Relaxed structures from a DFT study of these cases:
- MoO2Cl2 adsorbed on a full inhibitor layer of CF3COOH (bound by CF3COOH → C2O2F3* + ½ H2; 5.6 per nm²) on bare TiN(100)
- the reaction MoO2Cl2 → MoO2Cl* + Cl* at a full inhibitor layer of CF3COOH (bound by CF3COOH → C2O2F3* + ½ H2; 5.6 per nm²) on bare TiN(100)
- the reaction [C2F3O2]* + MoO2Cl2 → Cl* + [C2F3O2]MoO2Cl* at a full inhibitor layer of CF3COOH (bound by CF3COOH → C2O2F3* + ½ H2; 5.6 per nm²) on bare TiN(100)
- MoO2Cl2 adsorbed on a full inhibitor layer of CF3COOH (bound by CF3COOH → C2O2F3* + ½ H2; 5.6 per nm²), less one molecule per cell, on bare TiN(100)
- the reaction [C2F3O2]* + MoO2Cl2 → Cl* + [C2F3O2]MoO2Cl* at a full inhibitor layer of CF3COOH (bound by CF3COOH → C2O2F3* + ½ H2; 5.6 per nm²), less one molecule per cell, on bare TiN(100)

They can include metastable forms and reference structures, such as a clean host or a free molecule. Learned potentials proposed many of the starting structures, and made any amorphous part.

A slab (C20Cl2F30MoN80O22Ti80), relaxed in r2SCAN+rVV10 with the first 80 atoms held:
235
Lattice="13.3585 0 0 0 13.3585 0 0 0 30" pbc="T T F"
N 0 0 6
N 6.679 0 6
Ti 4.676 0.668 6
Ti 11.355 0.668 6
N 2.672 1.336 6
N 9.351 1.336 6
Ti 0.668 2.004 6
Ti 7.347 2.004 6
N 5.343 2.672 6
N 12.023 2.672 6
Ti 3.34 3.34 6
Ti 10.019 3.34 6
N 1.336 4.008 6
N 8.015 4.008 6
Ti 6.011 4.676 6
Ti 12.691 4.676 6
N 4.008 5.343 6
N 10.687 5.343 6
Ti 2.004 6.011 6
Ti 8.683 6.011 6
N 0 6.679 6
N 6.679 6.679 6
Ti 4.676 7.347 6
Ti 11.355 7.347 6
N 2.672 8.015 6
N 9.351 8.015 6
Ti 0.668 8.683 6
Ti 7.347 8.683 6
N 5.343 9.351 6
N 12.023 9.351 6
Ti 3.34 10.019 6
Ti 10.019 10.019 6
N 1.336 10.687 6
N 8.015 10.687 6
Ti 6.011 11.355 6
Ti 12.691 11.355 6
N 4.008 12.023 6
N 10.687 12.023 6
Ti 2.004 12.691 6
Ti 8.683 12.691 6
Ti 0 0 8.112
Ti 6.679 0 8.112
N 4.676 0.668 8.112
N 11.355 0.668 8.112
Ti 2.672 1.336 8.112
Ti 9.351 1.336 8.112
N 0.668 2.004 8.112
N 7.347 2.004 8.112
Ti 5.343 2.672 8.112
Ti 12.023 2.672 8.112
N 3.34 3.34 8.112
N 10.019 3.34 8.112
Ti 1.336 4.008 8.112
Ti 8.015 4.008 8.112
N 6.011 4.676 8.112
N 12.691 4.676 8.112
Ti 4.008 5.343 8.112
Ti 10.687 5.343 8.112
N 2.004 6.011 8.112
N 8.683 6.011 8.112
Ti 0 6.679 8.112
Ti 6.679 6.679 8.112
N 4.676 7.347 8.112
N 11.355 7.347 8.112
Ti 2.672 8.015 8.112
Ti 9.351 8.015 8.112
N 0.668 8.683 8.112
N 7.347 8.683 8.112
Ti 5.343 9.351 8.112
Ti 12.023 9.351 8.112
N 3.34 10.019 8.112
N 10.019 10.019 8.112
Ti 1.336 10.687 8.112
Ti 8.015 10.687 8.112
N 6.011 11.355 8.112
N 12.691 11.355 8.112
Ti 4.008 12.023 8.112
Ti 10.687 12.023 8.112
N 2.004 12.691 8.112
N 8.683 12.691 8.112
Ti 4.68 0.674 10.231
Ti 11.354 0.67 10.219
N 9.349 1.34 10.249
Ti 0.676 2.007 10.233
Ti 7.339 2.005 10.229
Ti 3.335 3.334 10.231
Ti 10.024 3.346 10.232
Ti 6.02 4.674 10.229
Ti 12.683 4.672 10.233
N 4.009 5.339 10.249
Ti 2.004 6.01 10.219
Ti 8.679 6.006 10.232
Ti 4.674 7.343 10.217
Ti 11.358 7.351 10.23
N 2.67 8.016 10.245
Ti 0.659 8.684 10.226
Ti 7.353 8.683 10.22
N 5.345 9.349 10.248
Ti 3.342 10.023 10.219
Ti 10.017 10.015 10.219
N 8.014 10.689 10.248
Ti 6.006 11.354 10.22
Ti 12.699 11.354 10.226
N 10.688 12.022 10.245
Ti 2.001 12.687 10.229
Ti 8.684 12.696 10.217
N 0.001 0.001 10.253
N 6.679 0 10.257
N 2.673 1.332 10.265
N 5.341 2.675 10.264
N 12.025 2.671 10.262
N 1.334 4.009 10.262
N 8.018 4.005 10.263
N 10.686 5.347 10.266
N -0.001 6.678 10.253
N 6.68 6.679 10.258
N 9.352 8.012 10.251
N 12.021 9.354 10.263
N 1.338 10.684 10.262
N 4.007 12.026 10.251
N 4.699 0.679 12.301
N 11.334 0.657 12.282
Ti 9.351 1.332 12.349
N 0.693 2.013 12.302
N 7.322 1.993 12.3
N 3.315 3.328 12.302
N 10.044 3.351 12.303
N 6.035 4.687 12.301
N 12.666 4.665 12.302
Ti 4.007 5.348 12.349
N 2.025 6.022 12.282
N 8.66 6 12.301
N 4.655 7.336 12.283
N 11.376 7.365 12.299
Ti 2.683 8.008 12.34
N 0.645 8.674 12.295
N 7.368 8.695 12.287
Ti 5.343 9.353 12.349
N 3.363 10.027 12.288
N 9.996 10.011 12.287
Ti 8.015 10.685 12.348
N 5.991 11.343 12.286
N 12.714 11.364 12.295
Ti 10.675 12.031 12.34
N 1.984 12.673 12.299
N 8.703 12.702 12.283
Ti 2.673 1.327 12.382
Ti 5.34 2.682 12.382
Ti 12.023 2.662 12.377
Ti 1.336 4.016 12.377
Ti 8.018 3.999 12.38
Ti 10.686 5.352 12.383
Ti 0.001 6.691 12.356
Ti 6.676 6.683 12.367
Ti 9.351 8.021 12.356
Ti 12.012 9.369 12.381
Ti 1.347 10.67 12.381
Ti 4.008 12.017 12.355
Ti -0.001 13.346 12.354
Ti 6.683 13.356 12.367
O 2.529 8.263 14.344
O 10.829 11.778 14.342
O 13.229 0.29 14.37
O 2.871 0.97 14.423
O 9.221 1.625 14.358
O 12.221 2.306 14.403
O 5.138 3.041 14.413
O 8.219 3.644 14.413
O 1.147 4.37 14.405
O 4.135 5.059 14.357
O 10.498 5.716 14.425
O 0.138 6.384 14.367
O 6.485 7.027 14.398
O 9.481 7.725 14.363
O 5.484 9.047 14.361
O 11.847 9.771 14.425
O 1.518 10.274 14.421
O 7.878 10.992 14.361
O 3.885 12.317 14.362
O 6.879 13.013 14.396
C 12.797 1.325 14.935
C 8.779 2.649 14.934
C 4.587 4.041 14.936
C 0.581 5.356 14.937
C 9.949 6.716 14.947
C 5.976 8.042 14.931
C 1.969 9.221 14.932
C 11.403 10.829 14.931
C 7.397 12.003 14.93
C 3.428 13.332 14.944
C 13.101 1.447 16.446
C 11.651 11.052 16.443
C 3.671 0 16.473
C 9.037 2.721 16.456
C 4.378 3.995 16.467
C 0.309 5.269 16.459
C 9.735 6.71 16.481
C 6 8.112 16.475
C 1.759 9.024 16.453
C 7.408 11.953 16.475
F 0.768 2.294 16.57
F 12.638 4.426 16.628
F 12.962 11.225 16.625
F 4.838 0.636 16.681
F 3.426 3.093 16.729
F 10.011 3.618 16.656
F 8.57 6.082 16.72
F 0.454 8.866 16.68
F 7.139 8.714 16.842
F 9.434 1.548 16.934
F 3.985 5.174 16.935
F 2.394 7.935 16.884
F 9.655 7.948 16.95
F 4.977 8.829 16.934
F 8.445 11.245 16.919
F 6.282 11.354 16.88
F 11.024 12.146 16.874
F 0.09 0.287 16.979
F 13.33 6.447 16.953
F 5.963 6.905 17.022
F 3.768 12.126 16.956
F 7.456 13.169 17.004
F 2.716 0.635 17.13
F 12.052 1.919 17.115
F 7.956 3.114 17.119
F 5.492 3.632 17.093
F 1.36 4.809 17.124
F 10.699 6.078 17.13
F 2.19 10.077 17.142
F 11.249 10.011 17.163
O 0.296 2.736 19.49
O 12.663 5.239 19.559
Cl 10.455 2.912 19.908
Mo 12.526 3.717 20.247
Cl 13.002 3.844 22.442

A slab (C20Cl2F30MoN80O22Ti80), relaxed in r2SCAN+rVV10 with the first 80 atoms held:
235
Lattice="13.3585 0 0 0 13.3585 0 0 0 30" pbc="T T F"
N 0 0 6
N 6.679 0 6
Ti 4.676 0.668 6
Ti 11.355 0.668 6
N 2.672 1.336 6
N 9.351 1.336 6
Ti 0.668 2.004 6
Ti 7.347 2.004 6
N 5.343 2.672 6
N 12.023 2.672 6
Ti 3.34 3.34 6
Ti 10.019 3.34 6
N 1.336 4.008 6
N 8.015 4.008 6
Ti 6.011 4.676 6
Ti 12.691 4.676 6
N 4.008 5.343 6
N 10.687 5.343 6
Ti 2.004 6.011 6
Ti 8.683 6.011 6
N 0 6.679 6
N 6.679 6.679 6
Ti 4.676 7.347 6
Ti 11.355 7.347 6
N 2.672 8.015 6
N 9.351 8.015 6
Ti 0.668 8.683 6
Ti 7.347 8.683 6
N 5.343 9.351 6
N 12.023 9.351 6
Ti 3.34 10.019 6
Ti 10.019 10.019 6
N 1.336 10.687 6
N 8.015 10.687 6
Ti 6.011 11.355 6
Ti 12.691 11.355 6
N 4.008 12.023 6
N 10.687 12.023 6
Ti 2.004 12.691 6
Ti 8.683 12.691 6
Ti 0 0 8.112
Ti 6.679 0 8.112
N 4.676 0.668 8.112
N 11.355 0.668 8.112
Ti 2.672 1.336 8.112
Ti 9.351 1.336 8.112
N 0.668 2.004 8.112
N 7.347 2.004 8.112
Ti 5.343 2.672 8.112
Ti 12.023 2.672 8.112
N 3.34 3.34 8.112
N 10.019 3.34 8.112
Ti 1.336 4.008 8.112
Ti 8.015 4.008 8.112
N 6.011 4.676 8.112
N 12.691 4.676 8.112
Ti 4.008 5.343 8.112
Ti 10.687 5.343 8.112
N 2.004 6.011 8.112
N 8.683 6.011 8.112
Ti 0 6.679 8.112
Ti 6.679 6.679 8.112
N 4.676 7.347 8.112
N 11.355 7.347 8.112
Ti 2.672 8.015 8.112
Ti 9.351 8.015 8.112
N 0.668 8.683 8.112
N 7.347 8.683 8.112
Ti 5.343 9.351 8.112
Ti 12.023 9.351 8.112
N 3.34 10.019 8.112
N 10.019 10.019 8.112
Ti 1.336 10.687 8.112
Ti 8.015 10.687 8.112
N 6.011 11.355 8.112
N 12.691 11.355 8.112
Ti 4.008 12.023 8.112
Ti 10.687 12.023 8.112
N 2.004 12.691 8.112
N 8.683 12.691 8.112
N 13.357 0 10.244
Ti 4.68 0.668 10.216
Ti 11.347 0.669 10.222
N 2.672 1.334 10.247
Ti 0.67 2.007 10.216
Ti 7.345 2 10.215
N 5.342 2.673 10.246
Ti 3.335 3.339 10.217
Ti 10.027 3.339 10.222
N 1.335 4.01 10.25
N 8.017 4.007 10.242
Ti 6.012 4.68 10.214
Ti 12.687 4.672 10.225
Ti 2.008 6.017 10.227
Ti 8.682 6.013 10.216
N 6.678 6.683 10.248
Ti 4.668 7.348 10.226
Ti 11.362 7.351 10.229
Ti 0.663 8.678 10.228
Ti 7.352 8.689 10.227
Ti 3.347 10.018 10.226
Ti 10.012 10.016 10.228
N 1.337 10.683 10.249
Ti 6.007 11.349 10.227
Ti 12.692 11.353 10.217
Ti 2.002 12.686 10.215
Ti 8.687 12.694 10.225
N 6.68 13.356 10.249
N 9.35 1.338 10.261
N 12.024 2.669 10.261
N 4.007 5.344 10.256
N 10.688 5.344 10.252
N 0.001 6.676 10.264
N 2.67 8.017 10.262
N 9.353 8.015 10.26
N 5.345 9.349 10.263
N 12.021 9.352 10.261
N 8.014 10.69 10.263
N 4.008 12.022 10.256
N 10.686 12.022 10.252
N 4.694 0.679 12.286
N 11.332 0.659 12.294
Ti 2.672 1.336 12.349
N 0.69 2.011 12.287
N 7.325 1.996 12.287
Ti 5.342 2.671 12.349
N 3.321 3.328 12.286
N 10.041 3.349 12.293
Ti 8.006 4.013 12.337
N 6.031 4.686 12.282
N 12.671 4.659 12.299
N 2.027 6.022 12.3
N 8.664 6.001 12.282
Ti 6.679 6.677 12.348
N 4.653 7.336 12.302
N 11.378 7.356 12.303
N 0.644 8.672 12.302
N 7.371 8.694 12.301
N 3.363 10.03 12.302
N 9.995 10.01 12.301
N 5.989 11.344 12.3
N 12.71 11.365 12.284
N 1.984 12.68 12.284
N 8.702 12.708 12.299
Ti 0.008 13.353 12.341
Ti 6.679 0.004 12.353
Ti 9.34 1.352 12.382
Ti 12.033 2.655 12.381
Ti 1.336 4.003 12.353
Ti 4.012 5.338 12.367
Ti 10.684 5.335 12.353
Ti 0.003 6.668 12.383
Ti 2.669 8.025 12.382
Ti 9.352 8.006 12.372
Ti 5.348 9.34 12.383
Ti 12.021 9.361 12.377
Ti 1.336 10.688 12.351
Ti 8.012 10.698 12.382
Ti 4.003 12.028 12.368
Ti 10.688 12.031 12.355
O 13.211 0.252 14.344
O 8.161 3.759 14.336
O 2.814 1.034 14.36
O 9.178 1.75 14.422
O 12.201 2.265 14.415
O 5.207 2.976 14.36
O 1.216 4.296 14.359
O 4.208 4.997 14.395
O 10.551 5.642 14.373
O 0.201 6.308 14.421
O 6.559 6.965 14.357
O 9.541 7.659 14.401
O 2.469 8.38 14.41
O 5.556 8.984 14.415
O 11.83 9.715 14.404
O 1.463 10.397 14.36
O 7.822 11.06 14.42
O 10.82 11.73 14.371
O 3.815 12.372 14.396
O 6.805 13.07 14.358
C 3.304 0.028 14.93
C 12.65 1.211 14.93
C 8.732 2.809 14.927
C 4.727 3.987 14.93
C 0.758 5.311 14.942
C 10.116 6.677 14.934
C 6.117 7.987 14.936
C 1.915 9.377 14.936
C 11.267 10.702 14.939
C 7.275 12.061 14.942
C 8.966 3.035 16.44
C 10.422 6.807 16.443
C 3.33 0.097 16.474
C 12.441 1.024 16.452
C 4.733 3.934 16.474
C 0.998 5.335 16.471
C 6.362 8.05 16.46
C 1.706 9.322 16.466
C 11.009 10.61 16.462
C 7.065 12.054 16.475
F 10.273 3.219 16.639
F 11.462 7.638 16.561
F 9.981 9.773 16.644
F 11.135 0.856 16.676
F 2.157 5.982 16.685
F 0.74 8.43 16.718
F 7.315 8.96 16.687
F 5.904 11.422 16.721
F 4.471 0.696 16.841
F 2.308 0.815 16.935
F 5.767 3.225 16.921
F 3.603 3.337 16.874
F 8.324 4.127 16.854
F 6.774 6.878 16.931
F 1.329 10.501 16.945
F 6.984 13.292 16.946
F 13.082 13.299 16.89
F 1.101 4.106 16.956
F 4.781 5.151 17.005
F 10.763 5.638 16.98
F 10.684 11.786 16.976
F 3.29 12.246 17.019
F 12.862 2.082 17.132
F 0.032 5.966 17.123
F 9.39 7.289 17.123
F 5.263 8.414 17.113
F 2.813 8.935 17.091
F 12.07 10.144 17.112
F 8.038 11.425 17.115
F 8.563 1.994 17.161
O 11.968 4.054 19.252
Cl 12.019 7.244 19.813
Cl 8.969 5.1 19.878
Mo 11.192 5.189 20.211
O 11.518 4.769 21.8

A slab (C20Cl2F30MoN80O22Ti80), relaxed in r2SCAN+rVV10 with the first 80 atoms held:
235
Lattice="13.3585 0 0 0 13.3585 0 0 0 30" pbc="T T F"
N 0 0 6
N 6.679 0 6
Ti 4.676 0.668 6
Ti 11.355 0.668 6
N 2.672 1.336 6
N 9.351 1.336 6
Ti 0.668 2.004 6
Ti 7.347 2.004 6
N 5.343 2.672 6
N 12.023 2.672 6
Ti 3.34 3.34 6
Ti 10.019 3.34 6
N 1.336 4.008 6
N 8.015 4.008 6
Ti 6.011 4.676 6
Ti 12.691 4.676 6
N 4.008 5.343 6
N 10.687 5.343 6
Ti 2.004 6.011 6
Ti 8.683 6.011 6
N 0 6.679 6
N 6.679 6.679 6
Ti 4.676 7.347 6
Ti 11.355 7.347 6
N 2.672 8.015 6
N 9.351 8.015 6
Ti 0.668 8.683 6
Ti 7.347 8.683 6
N 5.343 9.351 6
N 12.023 9.351 6
Ti 3.34 10.019 6
Ti 10.019 10.019 6
N 1.336 10.687 6
N 8.015 10.687 6
Ti 6.011 11.355 6
Ti 12.691 11.355 6
N 4.008 12.023 6
N 10.687 12.023 6
Ti 2.004 12.691 6
Ti 8.683 12.691 6
Ti 0 0 8.112
Ti 6.679 0 8.112
N 4.676 0.668 8.112
N 11.355 0.668 8.112
Ti 2.672 1.336 8.112
Ti 9.351 1.336 8.112
N 0.668 2.004 8.112
N 7.347 2.004 8.112
Ti 5.343 2.672 8.112
Ti 12.023 2.672 8.112
N 3.34 3.34 8.112
N 10.019 3.34 8.112
Ti 1.336 4.008 8.112
Ti 8.015 4.008 8.112
N 6.011 4.676 8.112
N 12.691 4.676 8.112
Ti 4.008 5.343 8.112
Ti 10.687 5.343 8.112
N 2.004 6.011 8.112
N 8.683 6.011 8.112
Ti 0 6.679 8.112
Ti 6.679 6.679 8.112
N 4.676 7.347 8.112
N 11.355 7.347 8.112
Ti 2.672 8.015 8.112
Ti 9.351 8.015 8.112
N 0.668 8.683 8.112
N 7.347 8.683 8.112
Ti 5.343 9.351 8.112
Ti 12.023 9.351 8.112
N 3.34 10.019 8.112
N 10.019 10.019 8.112
Ti 1.336 10.687 8.112
Ti 8.015 10.687 8.112
N 6.011 11.355 8.112
N 12.691 11.355 8.112
Ti 4.008 12.023 8.112
Ti 10.687 12.023 8.112
N 2.004 12.691 8.112
N 8.683 12.691 8.112
N 0.001 0.001 10.242
Ti 4.682 0.672 10.22
Ti 11.356 0.671 10.214
N 9.351 1.339 10.238
Ti 0.672 2.009 10.227
Ti 7.35 2.03 10.239
Ti 3.338 3.341 10.232
Ti 12.685 4.668 10.232
Ti 2.003 6.016 10.222
Ti 4.697 7.334 10.235
Ti 11.357 7.342 10.234
Ti 0.662 8.679 10.225
Ti 7.342 8.655 10.232
N 5.344 9.351 10.234
Ti 3.338 10.021 10.212
Ti 10.014 10.014 10.213
N 8.011 10.678 10.248
Ti 6.01 11.356 10.211
Ti 12.698 11.35 10.215
N 4.007 12.028 10.244
N 10.688 12.019 10.238
Ti 2.001 12.69 10.217
Ti 8.682 12.693 10.212
N 6.682 0.009 10.253
N 2.673 1.336 10.258
N 5.343 2.68 10.259
N 12.015 2.673 10.269
Ti 10.002 3.354 10.252
N 1.335 4.01 10.257
N 8.018 4.004 10.287
Ti 6.042 4.692 10.254
N 4.012 5.341 10.258
N 10.682 5.345 10.271
Ti 8.655 5.995 10.257
N -0.001 6.676 10.258
N 6.677 6.682 10.275
N 2.679 8.014 10.254
N 9.351 8.007 10.253
N 12.021 9.349 10.257
N 1.337 10.683 10.252
N 8.686 6.018 12.246
N 11.349 0.647 12.262
N 4.701 0.683 12.292
Ti 9.361 1.305 12.32
N 0.686 2.011 12.304
N 7.342 2.016 12.331
N 3.312 3.326 12.297
N 6.007 4.678 12.251
N 12.663 4.661 12.307
N 2.03 6.026 12.291
N 4.683 7.339 12.327
N 11.383 7.364 12.298
Ti 9.352 8.026 12.35
N 0.652 8.672 12.302
N 7.345 8.666 12.331
Ti 5.334 9.387 12.321
N 3.347 10.04 12.261
N 9.994 10.006 12.282
Ti 8.019 10.7 12.344
N 5.996 11.366 12.265
N 12.713 11.36 12.283
Ti 4 12.036 12.347
Ti 10.684 12.014 12.331
N 1.985 12.678 12.289
N 8.701 12.68 12.267
Ti 13.353 13.342 12.336
Ti 2.666 1.331 12.372
Ti 12.035 2.647 12.381
Ti 5.338 2.665 12.357
N 10.01 3.35 12.36
Ti 1.334 4.011 12.365
Ti 3.998 5.343 12.354
Ti 10.694 5.348 12.387
Ti 0.006 6.683 12.367
Ti 2.67 8.024 12.352
Ti 12.021 9.361 12.373
Ti 1.349 10.68 12.365
Ti 6.681 13.34 12.354
Ti 8.031 3.969 12.726
Ti 6.645 6.733 12.755
O 13.239 0.259 14.348
O 10.838 11.754 14.335
O 2.877 1 14.426
O 9.514 1.107 14.404
O 12.249 2.283 14.442
O 5.16 2.992 14.384
O 1.178 4.345 14.383
O 4.149 5.015 14.395
O 10.523 5.734 14.422
O 0.163 6.358 14.408
O 9.511 7.749 14.356
O 2.523 8.317 14.369
O 5.223 9.59 14.368
O 11.853 9.745 14.417
O 1.507 10.329 14.401
O 7.876 10.996 14.369
O 3.882 12.343 14.357
O 6.888 13.024 14.384
O 8.454 3.066 14.646
Cl 7.371 5.36 14.637
O 6.148 7.575 14.624
C 3.443 0.005 14.94
C 12.849 1.297 14.935
C 4.674 4.012 14.926
C 0.65 5.335 14.947
C 9.994 6.748 14.937
C 1.954 9.285 14.933
C 11.388 10.794 14.924
C 7.411 12.02 14.923
C 5.626 8.622 15.048
C 9.075 2.074 15.054
C 13.284 1.392 16.417
C 1.69 9.115 16.446
C 3.742 0.034 16.46
F 0.961 2.237 16.46
C 4.716 3.995 16.469
C 0.532 5.222 16.487
C 9.961 6.812 16.481
C 11.549 10.97 16.453
C 7.448 12.023 16.466
F 4.968 0.58 16.608
C 9.398 2.15 16.564
C 5.516 8.703 16.588
F 0.397 8.802 16.591
F 12.841 11.126 16.741
F 10.181 3.18 16.806
F 6.011 3.609 16.842
F 12.825 4.452 16.761
F 0.312 0.21 16.879
F 11.183 7.09 16.935
F 9.113 7.73 16.914
F 8.41 11.236 16.932
F 6.279 11.59 16.933
F 10.913 12.06 16.879
F 7.636 13.262 16.931
F 3.9 3.086 16.962
F 1.628 4.658 17
F 4.477 5.156 17.018
F 9.592 5.622 16.995
F 2.419 8.124 16.955
F 4.646 9.635 16.964
F 3.755 12.166 16.961
F 9.889 1.064 17.088
F 0.355 6.388 17.077
F 5.132 7.536 17.091
F 6.721 8.995 17.091
F 11.079 9.909 17.107
F 1.941 10.229 17.123
F 2.883 0.759 17.156
F 12.331 1.859 17.216
F 8.187 2.421 17.26
Mo 7.532 4.169 18.635
O 6.958 5.743 18.612
O 9.017 4.167 19.411
Cl 6.14 2.913 19.887

A slab (C20Cl2F30MoN80O22Ti80), relaxed in r2SCAN+rVV10 with the first 80 atoms held:
235
Lattice="13.3585 0 0 0 13.3585 0 0 0 30" pbc="T T F"
N 0 0 6
N 6.679 0 6
Ti 4.676 0.668 6
Ti 11.355 0.668 6
N 2.672 1.336 6
N 9.351 1.336 6
Ti 0.668 2.004 6
Ti 7.347 2.004 6
N 5.343 2.672 6
N 12.023 2.672 6
Ti 3.34 3.34 6
Ti 10.019 3.34 6
N 1.336 4.008 6
N 8.015 4.008 6
Ti 6.011 4.676 6
Ti 12.691 4.676 6
N 4.008 5.343 6
N 10.687 5.343 6
Ti 2.004 6.011 6
Ti 8.683 6.011 6
N 0 6.679 6
N 6.679 6.679 6
Ti 4.676 7.347 6
Ti 11.355 7.347 6
N 2.672 8.015 6
N 9.351 8.015 6
Ti 0.668 8.683 6
Ti 7.347 8.683 6
N 5.343 9.351 6
N 12.023 9.351 6
Ti 3.34 10.019 6
Ti 10.019 10.019 6
N 1.336 10.687 6
N 8.015 10.687 6
Ti 6.011 11.355 6
Ti 12.691 11.355 6
N 4.008 12.023 6
N 10.687 12.023 6
Ti 2.004 12.691 6
Ti 8.683 12.691 6
Ti 0 0 8.112
Ti 6.679 0 8.112
N 4.676 0.668 8.112
N 11.355 0.668 8.112
Ti 2.672 1.336 8.112
Ti 9.351 1.336 8.112
N 0.668 2.004 8.112
N 7.347 2.004 8.112
Ti 5.343 2.672 8.112
Ti 12.023 2.672 8.112
N 3.34 3.34 8.112
N 10.019 3.34 8.112
Ti 1.336 4.008 8.112
Ti 8.015 4.008 8.112
N 6.011 4.676 8.112
N 12.691 4.676 8.112
Ti 4.008 5.343 8.112
Ti 10.687 5.343 8.112
N 2.004 6.011 8.112
N 8.683 6.011 8.112
Ti 0 6.679 8.112
Ti 6.679 6.679 8.112
N 4.676 7.347 8.112
N 11.355 7.347 8.112
Ti 2.672 8.015 8.112
Ti 9.351 8.015 8.112
N 0.668 8.683 8.112
N 7.347 8.683 8.112
Ti 5.343 9.351 8.112
Ti 12.023 9.351 8.112
N 3.34 10.019 8.112
N 10.019 10.019 8.112
Ti 1.336 10.687 8.112
Ti 8.015 10.687 8.112
N 6.011 11.355 8.112
N 12.691 11.355 8.112
Ti 4.008 12.023 8.112
Ti 10.687 12.023 8.112
N 2.004 12.691 8.112
N 8.683 12.691 8.112
N 0.001 0.001 10.242
Ti 4.682 0.671 10.22
Ti 11.356 0.67 10.215
N 9.351 1.338 10.238
Ti 0.672 2.009 10.228
Ti 7.35 2.03 10.24
Ti 3.338 3.341 10.232
Ti 12.686 4.668 10.232
Ti 2.002 6.015 10.222
Ti 4.696 7.335 10.236
Ti 11.356 7.342 10.235
Ti 0.662 8.678 10.226
Ti 7.343 8.657 10.232
N 5.344 9.351 10.234
Ti 3.338 10.021 10.212
Ti 10.015 10.015 10.214
N 8.012 10.679 10.249
Ti 6.011 11.357 10.212
Ti 12.698 11.35 10.216
N 4.007 12.028 10.245
N 10.688 12.019 10.239
Ti 2.002 12.69 10.218
Ti 8.681 12.693 10.213
N 6.682 0.01 10.254
N 2.673 1.336 10.258
N 5.343 2.679 10.258
N 12.016 2.672 10.269
Ti 10.004 3.354 10.251
N 1.335 4.01 10.256
N 8.019 4.004 10.288
Ti 6.04 4.691 10.253
N 4.011 5.341 10.257
N 10.683 5.345 10.271
Ti 8.655 5.996 10.257
N 6.677 6.683 10.277
N 13.357 6.676 10.258
N 2.679 8.014 10.254
N 9.351 8.008 10.253
N 12.021 9.349 10.257
N 1.337 10.683 10.252
N 6 4.675 12.243
N 8.687 6.018 12.245
N 11.349 0.646 12.263
N 4.701 0.683 12.292
Ti 9.361 1.304 12.319
N 0.686 2.011 12.304
N 7.344 2.019 12.337
N 3.311 3.326 12.297
N 12.663 4.661 12.307
N 2.029 6.026 12.291
N 4.684 7.339 12.331
N 11.382 7.363 12.302
Ti 9.354 8.025 12.35
N 0.651 8.672 12.302
N 7.346 8.67 12.327
Ti 5.332 9.389 12.321
N 3.346 10.041 12.261
N 9.994 10.005 12.284
Ti 8.018 10.699 12.344
N 5.996 11.367 12.266
N 12.714 11.36 12.284
Ti 4 12.037 12.347
Ti 10.685 12.013 12.332
N 1.985 12.678 12.289
N 8.701 12.681 12.268
Ti 13.354 13.342 12.336
Ti 2.666 1.332 12.37
Ti 12.035 2.647 12.38
Ti 5.337 2.667 12.357
N 10.014 3.349 12.351
Ti 1.333 4.011 12.364
Ti 3.997 5.341 12.353
Ti 10.695 5.349 12.385
Ti 0.006 6.683 12.367
Ti 2.671 8.023 12.351
Ti 12.022 9.359 12.372
Ti 1.349 10.68 12.366
Ti 6.682 13.341 12.354
Ti 8.036 3.967 12.719
Ti 6.642 6.739 12.745
O 13.24 0.258 14.345
O 10.842 11.751 14.34
O 2.877 1.002 14.425
O 9.508 1.112 14.401
O 12.251 2.282 14.444
O 5.158 2.992 14.387
O 1.176 4.346 14.383
O 4.144 5.013 14.394
O 10.508 5.722 14.425
O 0.159 6.357 14.406
O 9.499 7.739 14.361
O 2.523 8.314 14.367
O 5.215 9.592 14.367
O 11.853 9.738 14.412
O 1.509 10.327 14.402
O 7.874 10.998 14.37
O 3.882 12.345 14.357
O 6.887 13.027 14.382
O 8.512 3.104 14.637
Cl 7.332 5.348 14.618
O 6.185 7.599 14.623
C 3.445 0.009 14.939
C 12.854 1.296 14.934
C 4.673 4.014 14.927
C 0.644 5.334 14.945
C 9.968 6.731 14.94
C 1.956 9.283 14.932
C 11.39 10.786 14.924
C 7.41 12.023 14.922
C 9.106 2.097 15.048
C 5.643 8.635 15.047
C 13.302 1.39 16.413
C 1.698 9.114 16.446
C 3.75 0.043 16.458
F 0.974 2.24 16.451
C 4.718 4.006 16.47
C 0.527 5.223 16.485
C 9.89 6.765 16.485
C 11.556 10.951 16.453
C 7.451 12.033 16.466
F 4.977 0.586 16.6
C 9.431 2.169 16.557
C 5.533 8.715 16.588
F 0.406 8.804 16.598
F 12.846 11.129 16.734
F 10.225 3.189 16.805
F 6.015 3.635 16.847
F 12.83 4.439 16.761
F 0.342 0.207 16.865
F 9.108 7.738 16.916
F 8.407 11.24 16.933
F 6.28 11.61 16.937
F 10.902 12.022 16.897
F 7.65 13.272 16.925
F 3.908 3.096 16.971
F 1.629 4.675 17.001
F 4.469 5.17 17.01
F 9.398 5.593 16.95
F 11.11 6.92 16.992
F 2.428 8.121 16.952
F 4.655 9.639 16.964
F 3.76 12.176 16.964
F 9.908 1.074 17.076
F 0.332 6.388 17.071
F 5.162 7.543 17.09
F 6.735 9.018 17.092
F 11.112 9.871 17.098
F 1.955 10.227 17.122
F 2.896 0.772 17.156
F 12.354 1.845 17.224
F 8.221 2.447 17.246
Mo 7.53 4.156 18.669
O 6.886 5.701 18.746
O 9.019 4.17 19.439
Cl 6.201 2.775 19.855
